Relaxed point defects in YTaC2 (Pnma)

Each is one defect in a periodic cell, named by the atoms that it adds and removes. Nearby atoms may have rearranged, and its site needn't be the most stable one. Unless it was free, the lattice is the bulk crystal's, which may come from another functional.

One interstitial He atom (C16HeTa8Y8), relaxed in r2SCAN with the lattice free:
33
Lattice="5.8208 0 11.0921 -0.0544 3.5298 -11.064 0.1088 0 22.1279" pbc="T T T"
Ta 0.476 2.708 -6.708
Y 2.375 2.729 -3.865
C 1.616 2.637 -0.16
Ta 3.424 2.638 1.249
Y 0.479 0.879 1.571
C 2.013 2.608 2.826
C 4.88 2.668 2.796
Y 3.399 0.879 4.052
Ta 0.53 2.58 4.356
C 1.319 0.879 5.44
C 4.516 2.676 5.85
Y 2.43 2.56 7.199
C 3.796 0.879 8.349
C 0.905 0.879 8.419
Y 5.329 2.634 9.591
Ta 2.38 0.879 9.955
C 1.67 2.652 10.904
C 4.185 0.879 11.335
Ta 3.478 2.651 12.313
Y 0.519 0.879 12.692
C 4.934 2.62 13.86
C 2.067 2.681 13.89
Y 3.403 0.879 15.039
C 1.081 0.879 16.162
C 4.57 2.612 16.914
He 2.821 0.879 17.324
Ta 5.348 0.879 17.871
C 0.986 0.879 19.365
C 3.879 0.879 19.471
Y 5.383 2.654 20.655
Ta 2.457 0.879 20.998
C 4.24 0.879 22.415
Ta 5.361 0.879 28.903
